Relaxed crystal structures

CaZr2O5 (C2/c), relaxed in r2SCAN:
{"group": "C2/c", "cell": {"a": 12.069, "b": 5.384, "c": 6.813, "beta": 109.95}, "sites": [["Ca", "4a", 0, 0, 0], ["Zr", "8f", 0.1638, 0.5462, 0.3123], ["O", "4e", 0, 0.7123, 0.25], ["O", "8f", 0.1832, 0.2518, 0.1177], ["O", "8f", 0.1326, 0.7138, 0.0011]]}

Mg2Zr5O12 (P-1), relaxed in r2SCAN:
{"group": "P-1", "cell": {"a": 12.117, "b": 6.211, "c": 6.133, "alpha": 100.3, "beta": 99.27, "gamma": 99.05}, "sites": [["Mg", "2i", 0.7531, 0.0063, 0.0018], ["Mg", "2i", 0.8199, 0.313, 0.5901], ["Zr", "2i", 0.5576, 0.1386, 0.2952], ["Zr", "2i", 0.8979, 0.6044, 0.1248], ["Zr", "2i", 0.6835, 0.7069, 0.3959], ["Zr", "2i", 0.9475, 0.8675, 0.6942], ["Zr", "2i", 0.6116, 0.3897, 0.863], ["O", "2i", 0.9107, 0.932, 0.0805], ["O", "2i", 0.7849, 0.325, 0.9201], ["O", "2i", 0.7142, 0.0698, 0.3301], ["O", "2i", 0.5899, 0.0676, 0.9258], ["O", "2i", 0.7111, 0.681, 0.0674], ["O", "2i", 0.7802, 0.8897, 0.6873], ["O", "2i", 0.9751, 0.5913, 0.8267], ["O", "2i", 0.6554, 0.4328, 0.5633], ["O", "2i", 0.5317, 0.8205, 0.4202], ["O", "2i", 0.5366, 0.4226, 0.1721], ["O", "2i", 0.8405, 0.5782, 0.418], ["O", "2i", 0.9608, 0.178, 0.5804]]}

Mg2TiO4 (P4122), relaxed in PBEsol:
{"group": "P4_122", "cell": {"a": 5.98, "c": 8.39}, "sites": [["Mg", "4a", 0, 0.2496, 0], ["Ti", "4b", 0.5, 0.2377, 0], ["Mg", "4c", 0.2518, 0.2518, 0.375], ["O", "8d", 0.9724, 0.7368, 0.2518], ["O", "8d", 0.5166, 0.2617, 0.2331]]}

Mg2TiO4 (Imma), relaxed in PBEsol:
{"group": "Imma", "cell": {"a": 5.932, "b": 5.959, "c": 8.478}, "sites": [["Mg", "4c", 0.25, 0.25, 0.25], ["Ti", "4a", 0, 0, 0], ["Mg", "4e", 0, 0.25, 0.6361], ["O", "8h", 0, 0.0145, 0.2265], ["O", "8i", 0.2242, 0.25, 0.0019]]}

Mg2TiO4 (P2/c), relaxed in r2SCAN:
{"group": "P2/n", "cell": {"a": 5.975, "b": 5.971, "c": 8.408, "beta": 89.82}, "sites": [["Ti", "2a", 0, 0, 0], ["Ti", "2e", 0.25, 0.2643, 0.25], ["Mg", "2c", 0, 0.5, 0], ["Mg", "2f", 0.75, 0.2491, 0.25], ["Mg", "4g", 0.4891, 0.7525, 0.1236], ["O", "4g", 0.2358, 0.2387, 0.0136], ["O", "4g", 0.7804, 0.2375, 0.0076], ["O", "4g", 0.0103, 0.0166, 0.2337], ["O", "4g", 0.0141, 0.4731, 0.2486]]}
